Relaxed structures from a DFT study of an ordered monolayer of the thiol C11H24S (R-SH → RS* + H*, R = undecyl, H* on a surface anion) on bare monoclinic HfO2(001)

They can include metastable forms, forms that only their symmetry keeps from distorting, and reference structures, such as a clean host or a free molecule. Many lattices were held, and may come from another functional. Learned potentials proposed many of the starting structures, and made any amorphous part.

A slab (11 C, 24 H, 8 Hf, 16 O and 1 S atoms), relaxed in rev-vdW-DF2 with the first 6 atoms held:
60
Lattice="5.0895 0 0 0 5.1842 0 0 0 42" pbc="T T F"
O 4.043 3.686 1
O 1.29 1.035 1.263
Hf 2.806 4.949 1.895
Hf 0.106 2.399 2.099
O 1.55 3.67 2.667
O 3.633 1.3 2.998
O 3.94 3.97 3.569
O 0.852 1.625 4.023
Hf 2.484 2.809 4.461
Hf 4.745 0.216 4.833
O 1.274 4.217 5.246
O 3.167 1.295 5.753
O 3.62 3.825 6.15
O 0.399 0.913 6.733
Hf 2.083 4.958 7.078
Hf 4.303 2.364 7.497
O 0.9 3.497 7.836
O 2.773 1.248 8.405
O 3.218 3.91 8.774
O 5.061 1.734 9.434
Hf 1.606 2.892 9.754
Hf 3.947 0.154 10.036
O 0.531 4.369 10.43
O 2.461 1.376 10.947
H 2.34 1.314 11.914
H 4.706 2.303 11.892
S 3.048 4.049 12.101
C 4.402 2.978 12.713
H 0.18 3.624 12.922
H 0.518 0.714 13.539
H 3.197 1.469 13.733
C 4.042 2.153 13.942
C 0.159 1.326 14.393
H 0.989 2.01 14.655
H 3.708 2.816 14.76
H 1.538 4.263 15.189
H 4.161 4.872 15.285
C 4.957 0.4 15.571
C 1.105 4.823 16.043
H 1.883 0.366 16.35
H 4.547 0.99 16.414
H 2.558 2.606 16.887
H 0.082 3.111 16.885
C 0.827 3.865 17.2
C 2.081 3.162 17.718
H 2.821 3.922 18.036
H 0.355 4.425 18.032
H 1.094 1.422 18.548
H 3.585 0.997 18.607
C 1.808 2.202 18.876
C 3.071 1.541 19.425
H 1.3 2.75 19.695
H 3.78 2.324 19.757
H 2.114 4.968 20.243
H 4.623 4.578 20.353
C 2.805 0.577 20.582
C 4.082 5.133 21.138
H 2.275 1.118 21.388
H 4.767 0.721 21.525
H 3.868 4.43 21.958

A slab (11 C, 24 H, 8 Hf, 16 O and 1 S atoms), relaxed in rev-vdW-DF2 with the first 6 atoms held:
60
Lattice="5.0895 0 0 0 5.1842 0 0 0 42" pbc="T T F"
O 4.043 3.686 1
O 1.29 1.035 1.263
Hf 2.806 4.949 1.895
Hf 0.106 2.399 2.099
O 1.55 3.67 2.667
O 3.633 1.3 2.998
O 3.94 3.97 3.571
O 0.849 1.632 4.026
Hf 2.481 2.815 4.462
Hf 4.745 0.22 4.832
O 1.283 4.236 5.231
O 3.163 1.299 5.762
O 3.616 3.824 6.156
O 0.392 0.907 6.729
Hf 2.083 4.963 7.079
Hf 4.286 2.352 7.496
O 0.906 3.474 7.785
O 2.757 1.242 8.419
O 3.233 3.919 8.809
O 0.004 1.688 9.401
Hf 1.592 2.868 9.68
Hf 3.956 0.172 10.108
O 0.583 4.368 10.407
O 2.707 1.673 10.99
H 3.018 2.233 11.76
H 1.345 0.21 12.418
S 3.468 4.25 12.35
C 1.984 4.939 13.184
H 1.423 4.086 13.601
H 3.01 1.535 13.887
H 0.537 1.947 14.01
C 2.327 0.758 14.28
C 1.062 1.42 14.833
H 2.88 0.253 15.094
H 0.359 0.64 15.181
H 2.067 3.166 15.635
H 4.673 3.623 15.644
C 1.338 2.402 15.971
C 0.074 3.091 16.484
H 1.831 1.867 16.807
H 4.438 2.324 16.818
H 3.664 0.1 17.333
H 1.059 4.842 17.293
C 0.341 4.069 17.627
C 4.168 4.746 18.16
H 0.844 3.533 18.456
H 3.45 3.974 18.497
H 0.07 1.31 18.964
H 2.679 1.759 19.029
C 4.444 0.537 19.305
C 3.186 1.212 19.849
H 4.953 5.183 20.129
H 2.469 0.439 20.185
H 4.177 2.953 20.661
H 1.677 3.401 20.751
C 3.466 2.179 21.001
C 2.201 2.842 21.544
H 3.979 1.632 21.815
H 1.496 2.09 21.935
H 2.427 3.549 22.358

A slab (11 C, 24 H, 8 Hf, 16 O and 1 S atoms), relaxed in rev-vdW-DF2 with the first 6 atoms held:
60
Lattice="5.0895 0 0 0 5.1842 0 0 0 42" pbc="T T F"
O 4.043 3.686 1
O 1.29 1.035 1.263
Hf 2.806 4.949 1.895
Hf 0.106 2.399 2.099
O 1.55 3.67 2.667
O 3.633 1.3 2.998
O 3.94 3.97 3.57
O 0.851 1.621 4.026
Hf 2.487 2.802 4.459
Hf 4.743 0.214 4.835
O 1.27 4.205 5.259
O 3.171 1.289 5.739
O 3.624 3.823 6.148
O 0.395 0.906 6.75
Hf 2.079 4.94 7.08
Hf 4.333 2.39 7.497
O 0.911 3.49 7.87
O 2.763 1.287 8.366
O 3.218 3.934 8.77
O 5.014 1.784 9.491
Hf 1.699 2.744 9.786
Hf 3.842 0.208 10.046
O 0.611 4.458 10.454
H 1.231 0.004 10.801
O 2.318 1.193 10.877
H 4.276 1.758 12.024
S 3.077 3.859 12.004
H 0.249 3.142 12.435
C 4.35 2.691 12.61
H 2.467 1.089 13.593
C 4.179 2.325 14.08
H 4.986 1.601 14.302
C 2.831 1.694 14.444
H 2.08 2.488 14.613
H 4.377 3.209 14.714
H 1.183 4.804 15.256
H 3.678 5.181 15.461
C 2.944 0.797 15.678
C 1.631 0.155 16.119
H 0.907 0.942 16.407
H 3.371 1.373 16.524
H 5.071 3.248 16.994
H 2.49 3.544 16.964
C 1.816 4.363 17.282
C 0.514 3.767 17.815
H 4.93 4.583 18.142
H 2.343 4.879 18.11
H 1.405 1.974 18.635
H 3.987 1.676 18.717
C 0.736 2.791 18.971
C 4.536 2.191 19.53
H 1.279 3.308 19.786
H 3.869 3.003 19.877
H 0.354 0.398 20.329
H 2.928 0.075 20.442
C 4.775 1.208 20.677
C 3.484 0.609 21.231
H 0.234 1.726 21.487
H 2.818 1.395 21.625
H 3.68 5.077 22.045

A slab (22 C, 48 H, 24 Hf, 48 O and 2 S atoms), relaxed in rev-vdW-DF2 with the first 18 atoms held:
144
Lattice="-10.179 5.1842 0 -5.0895 -5.1842 0 0 0 42" pbc="T T F"
O -11.226 -1.498 1
O -6.136 -1.498 1
O -11.226 3.686 1
O -13.978 1.035 1.263
O -8.889 1.035 1.263
O -3.799 1.035 1.263
Hf -12.462 -0.235 1.895
Hf -7.373 -0.235 1.895
Hf -2.283 -0.235 1.895
Hf -4.983 -2.785 2.099
Hf -10.072 2.399 2.099
Hf -4.983 2.399 2.099
O -8.629 -1.515 2.667
O -3.539 -1.515 2.667
O -8.629 3.67 2.667
O -6.546 -3.885 2.998
O -11.635 1.299 2.998
O -6.546 1.299 2.998
O -11.335 -1.223 3.587
O -6.244 -1.217 3.578
O -11.33 3.977 3.557
O -4.221 -3.58 3.991
O -9.316 1.61 4.015
O -4.225 1.59 4.01
Hf -2.598 -2.386 4.443
Hf -7.694 -2.397 4.459
Hf -7.699 2.803 4.478
Hf -5.433 -4.953 4.826
Hf -10.504 0.209 4.826
Hf -5.439 0.213 4.846
O -8.925 -1.022 5.272
O -3.852 -1.031 5.296
O -8.924 4.202 5.277
O -7.023 -3.913 5.744
O -12.077 1.278 5.702
O -7.018 1.273 5.754
O -1.461 -1.364 6.098
O -11.683 -1.385 6.202
O -6.568 -1.374 6.16
O -4.647 -4.164 6.685
O -9.759 0.917 6.713
O -4.686 0.939 6.733
Hf -8.133 -0.31 7.105
Hf -13.164 -0.166 7.061
Hf -2.993 -0.237 7.055
Hf -5.945 2.308 7.535
Hf -10.869 2.428 7.463
Hf -5.848 -2.756 7.556
O -9.406 -1.695 7.887
O -9.284 3.66 7.919
O -4.247 -1.542 8.014
O -12.479 1.371 8.287
O -7.427 -3.921 8.382
O -7.543 1.263 8.365
O -1.797 -1.248 8.649
O -7 -1.311 8.779
O -12.008 -1.202 8.954
O -5.036 -3.521 9.412
O -10.158 1.774 9.399
O -5.236 1.556 9.53
Hf -3.271 -2.55 9.585
Hf -8.548 -2.578 9.684
Hf -8.683 3.11 9.892
Hf -10.861 0.035 10.135
Hf -1.278 0.197 10.099
Hf -6.874 0.377 10.17
O -8.968 -0.705 10.411
O -9.867 4.385 10.768
O -12.508 1.238 10.858
O -7.493 -3.597 10.987
O -2.704 -1.152 11.011
O -7.833 1.785 11.073
H -3.436 -0.826 11.611
H -12.597 1.294 11.831
S -5.465 -0.649 11.987
H -4.891 2.489 12.134
H -4.824 -3.435 12.241
S -11.411 -0.752 12.409
H -7.059 -2.324 12.724
C -10.146 -1.962 12.944
C -6.11 -1.949 13.124
H -9.207 -1.408 13.107
H -9.336 4.709 13.15
C -5.111 -3.095 13.257
H -1.492 0.527 13.499
H -4.182 -2.733 13.74
H -3.919 1.025 13.806
H -6.358 1.835 13.947
H -8.96 2.214 13.878
C -5.676 -4.295 14.023
H -6.288 -1.464 14.097
H -11.178 3.308 14.115
C -9.75 4.936 14.148
C -5.478 2.456 14.192
C -4.331 1.566 14.678
C -10.334 3.655 14.745
H -13.985 0.088 14.768
C -9.297 2.539 14.882
H -6.016 -3.976 15.027
H -10.883 -2.022 14.982
H -3.283 -0.883 15.046
H -8.599 -2.989 15.069
H -8.421 -0.229 15.063
H -10.634 0.847 15.169
H -5.663 0.023 15.359
H -8.399 2.954 15.382
C -4.755 0.537 15.725
C -9.791 1.338 15.692
H -10.767 3.876 15.74
C -3.677 -0.51 16.012
C -8.685 0.322 15.989
H -12.96 2.073 15.991
H -5.088 -2.107 16.33
H -7.771 0.872 16.281
H -2.816 -0.038 16.525
H -7.44 -2.069 16.653
H -5.059 1.041 16.662
H -10.198 1.705 16.654
C -4.187 -1.698 16.827
H -9.865 -1.319 16.8
H -12.498 -0.265 16.813
C -3.166 -2.824 16.989
H -4.618 -4.422 17.104
C -9.026 -0.667 17.106
C -7.832 -1.522 17.531
H -6.917 2.529 17.622
H -12.468 2.728 17.556
C -13.919 1.12 17.677
H -4.524 -1.354 17.824
C -12.91 -0.02 17.813
H -9.247 3.543 17.808
H -7.013 -0.854 17.856
H -9.392 -0.101 17.985
H -8.948 -3.216 18.341
H -12.048 0.322 18.417
C -8.408 3.897 18.435
C -8.155 -2.515 18.647
C -7.375 2.781 18.593
H -4.122 -3.788 18.679
H -7.271 -3.109 18.928
H -7.824 1.861 18.999
H -6.56 3.087 19.27
H -8.844 4.142 19.421
H -8.508 -1.991 19.551

A slab (22 C, 48 H, 24 Hf, 48 O and 2 S atoms), relaxed in rev-vdW-DF2 with the first 18 atoms held:
144
Lattice="-10.179 5.1842 0 -5.0895 -5.1842 0 0 0 42" pbc="T T F"
O -11.226 -1.498 1
O -6.136 -1.498 1
O -11.226 3.686 1
O -13.978 1.035 1.263
O -8.889 1.035 1.263
O -3.799 1.035 1.263
Hf -12.462 -0.235 1.895
Hf -7.373 -0.235 1.895
Hf -2.283 -0.235 1.895
Hf -4.983 -2.785 2.099
Hf -10.072 2.399 2.099
Hf -4.983 2.399 2.099
O -8.629 -1.515 2.667
O -3.539 -1.515 2.667
O -8.629 3.67 2.667
O -6.546 -3.885 2.998
O -11.635 1.299 2.998
O -6.546 1.299 2.998
O -11.336 -1.221 3.592
O -6.243 -1.207 3.57
O -11.338 3.961 3.575
O -4.22 -3.578 3.99
O -9.304 1.589 3.998
O -4.228 1.605 4.009
Hf -7.695 -2.381 4.463
Hf -2.619 -2.374 4.461
Hf -7.696 2.79 4.472
Hf -5.429 -4.959 4.808
Hf -10.512 0.217 4.835
Hf -5.445 0.228 4.844
O -8.943 -1.027 5.31
O -3.847 -0.992 5.291
O -8.932 4.17 5.266
O -6.994 -3.904 5.714
O -12.086 1.291 5.724
O -7.018 1.284 5.761
O -6.564 -1.356 6.125
O -11.665 -1.363 6.208
O -1.492 -1.359 6.17
O -4.632 -4.214 6.645
O -9.745 0.978 6.699
O -4.659 1.01 6.728
Hf -13.22 -0.25 7.076
Hf -8.095 -0.242 7.094
Hf -3.003 -0.202 7.087
Hf -5.785 -2.782 7.487
Hf -11 2.355 7.463
Hf -5.842 2.413 7.582
O -4.224 -1.539 7.948
O -9.374 3.545 7.896
O -9.373 -1.529 8.02
O -7.388 -3.869 8.322
O -12.517 1.266 8.306
O -7.417 1.264 8.437
O -6.901 -1.278 8.678
O -12.13 -1.263 8.885
O -1.892 -1.232 8.884
O -5.004 -3.534 9.323
O -10.19 1.557 9.438
O -5.053 1.686 9.501
Hf -8.335 -2.563 9.686
Hf -8.644 2.814 9.725
Hf -3.575 -2.17 9.915
Hf -6.394 0.191 10.074
Hf -11.665 0.385 10.066
Hf -1.03 0.157 10.16
O -9.524 4.272 10.624
O -4.938 -0.939 10.674
O -8.122 -0.808 10.835
O -7.272 -3.594 10.929
O -12.919 1.49 10.931
O -7.417 1.785 11.127
H -8.743 -0.564 11.566
H -6.903 2.433 11.691
S -2.18 -1.138 12.11
S -10.896 -0.904 12.129
H -3.75 0.669 12.245
H -13.643 -0.777 12.942
C -3.31 0.003 12.996
H -11.797 1.128 13.104
H -4.874 -1.487 13.157
H -5.854 0.815 13.233
C -11.721 0.09 13.462
H -2.687 0.627 13.656
H -4.016 -3.785 13.781
C -4.417 -0.698 13.779
C -13.097 -0.448 13.843
C -5.488 0.329 14.162
H -7.155 -1.045 14.34
H -11.032 0.067 14.317
H -8.126 1.256 14.279
C -13.917 0.642 14.539
H -7.895 3.851 14.496
H -10.645 4.644 14.538
H -4.012 -1.192 14.682
H -6.283 -3.384 14.848
H -5.026 1.145 14.752
C -6.687 -0.229 14.926
C -4.992 -5.07 15.233
C -7.728 0.851 15.231
H -13.29 1.173 15.28
H -10.274 1.93 15.497
H -9.407 -0.466 15.597
C -5.901 -3.945 15.724
H -7.226 1.702 15.734
H -6.343 -0.69 15.871
H -8.434 -2.856 15.996
H -2.515 -0.058 16.027
C -8.888 0.373 16.103
H -9.787 4.657 16.087
H -5.308 -3.215 16.308
C -9.886 1.483 16.434
C -1.985 0.75 16.57
H -12.36 2.655 16.747
H -11.609 0.213 16.766
C -8.073 -3.334 16.928
H -8.491 -0.053 17.044
H -9.354 2.301 16.956
H -10.651 -2.301 17.105
H -4.669 0.521 17.169
C -11.057 1.014 17.298
H -7.556 -2.536 17.496
H -1.599 0.283 17.497
C -4.179 1.34 17.731
C -12.028 2.136 17.668
H -13.79 0.896 17.832
H -4.37 -1.857 17.925
C -5.215 2.416 18.049
H -10.668 0.546 18.222
H -6.899 1.079 18.227
H -7.801 3.468 18.222
H -11.493 2.9 18.266
C -13.255 1.649 18.442
H -9.828 -1.954 18.629
H -3.82 0.885 18.674
C -4.032 -2.405 18.82
C -6.424 1.883 18.818
C -7.453 2.966 19.14
H -4.927 -2.783 19.339
H -12.925 1.118 19.354
H -3.54 -1.675 19.483
H -8.337 2.552 19.652
H -12.11 -1.441 19.791
H -6.078 1.408 19.755

A slab (22 C, 48 H, 24 Hf, 48 O and 2 S atoms), relaxed in rev-vdW-DF2 with the first 18 atoms held:
144
Lattice="-10.179 5.1842 0 -5.0895 -5.1842 0 0 0 42" pbc="T T F"
O -11.226 -1.498 1
O -6.136 -1.498 1
O -11.226 3.686 1
O -13.978 1.035 1.263
O -8.889 1.035 1.263
O -3.799 1.035 1.263
Hf -12.462 -0.235 1.895
Hf -7.373 -0.235 1.895
Hf -2.283 -0.235 1.895
Hf -4.983 -2.785 2.099
Hf -10.072 2.399 2.099
Hf -4.983 2.399 2.099
O -8.629 -1.515 2.667
O -3.539 -1.515 2.667
O -8.629 3.67 2.667
O -6.546 -3.885 2.998
O -11.635 1.299 2.998
O -6.546 1.299 2.998
O -11.336 -1.21 3.574
O -6.238 -1.223 3.573
O -11.339 3.968 3.591
O -4.225 -3.584 4.003
O -9.321 1.617 4.006
O -4.217 1.6 4.007
Hf -7.691 -2.383 4.466
Hf -2.609 -2.392 4.472
Hf -7.709 2.814 4.454
Hf -5.43 -4.963 4.839
Hf -10.536 0.237 4.829
Hf -5.422 0.21 4.826
O -8.917 -0.971 5.245
O -3.841 -1.028 5.306
O -8.939 4.176 5.293
O -6.994 -3.895 5.748
O -12.1 1.295 5.735
O -6.989 1.305 5.721
O -11.667 -1.332 6.146
O -6.562 -1.353 6.164
O -1.472 -1.358 6.212
O -4.637 -4.216 6.707
O -9.758 0.97 6.714
O -4.656 0.956 6.688
Hf -13.2 -0.248 7.118
Hf -8.114 -0.228 7.057
Hf -3.018 -0.249 7.108
Hf -5.873 2.391 7.425
Hf -5.82 -2.807 7.519
Hf -10.924 2.393 7.554
O -9.335 -1.628 7.832
O -4.278 -1.543 8.006
O -9.266 3.508 7.96
O -7.4 1.291 8.335
O -7.415 -3.911 8.379
O -12.414 1.208 8.376
O -12.016 -1.316 8.832
O -7.01 -1.282 8.778
O -1.921 -1.251 8.876
O -5.057 1.644 9.329
O -5.046 -3.539 9.379
O -10.164 1.694 9.532
Hf -8.529 -2.44 9.678
Hf -8.409 2.661 9.837
Hf -3.483 -2.32 9.944
Hf -6.169 0.141 9.954
Hf -11.437 0.213 10.086
Hf -1.247 0.279 10.115
O -9.586 4.403 10.508
O -9.519 -0.829 10.59
O -4.813 -1.038 10.723
O -7.472 -3.471 10.945
H -14.069 -0.078 10.885
H -8.858 -0.106 10.872
O -7.675 1.002 10.881
O -12.875 1.27 10.916
H -5.431 2.102 11.767
H -10.624 2.336 11.879
S -12.278 -1.417 11.998
S -2.151 -1.123 12.085
C -5.902 2.619 12.62
C -11.021 2.934 12.718
H -4.951 0.201 12.894
H -10.203 -1.946 13.076
H -10.193 3.568 13.075
H -7.395 1.178 13.18
H -10 0.528 13.432
H -12.38 1.423 13.444
H -4.675 -2.2 13.543
C -6.465 1.592 13.599
H -6.931 -1.134 13.685
C -5.467 0.452 13.841
C -11.528 2.015 13.821
C -10.417 1.077 14.304
C -6.119 -0.824 14.375
H -6.52 -3.633 14.487
C -5.121 -1.971 14.529
H -14.498 0.432 14.468
H -4.664 0.781 14.527
H -6.738 2.089 14.546
H -9.576 1.671 14.711
H -11.906 2.62 14.665
H -11.709 -0.541 14.91
H -9.321 -1.38 14.953
C -5.723 -3.233 15.144
H -4.279 -1.63 15.165
H -6.608 -0.622 15.349
C -10.887 0.06 15.344
C -4.678 -4.316 15.422
C -9.773 -0.87 15.827
H -3.792 -3.844 15.887
H -0.919 -0.79 15.859
H -8.736 3.482 15.886
H -6.217 -2.964 16.099
H -8.732 -3.319 16.173
H -11.328 0.591 16.209
H -8.957 -0.275 16.277
C -10.27 4.945 16.347
H -6.068 2.768 16.406
C -10.255 -1.93 16.819
C -9.179 3.966 16.779
H -3.228 -0.428 17.018
C -9.213 -3.011 17.121
H -5.557 0.564 17.166
H -13.444 -0.652 17.255
H -0.53 0.226 17.251
H -10.476 2.307 17.258
H -8.062 1.471 17.393
H -8.401 -2.593 17.748
C -9.679 2.895 17.748
H -2.841 -2.857 17.766
H -5.154 -1.807 17.843
H -10.583 -1.444 17.758
C -4.719 0.933 17.791
C -3.717 -0.204 17.987
C -8.573 1.961 18.239
C -4.352 -1.484 18.533
H -10.159 3.388 18.614
C -3.346 -2.62 18.717
H -2.906 0.125 18.666
H -5.167 1.208 18.765
H -7.807 2.518 18.803
H -8.967 1.169 18.895
H -3.831 -3.542 19.076
H -2.564 -2.346 19.444
H -4.847 -1.264 19.497
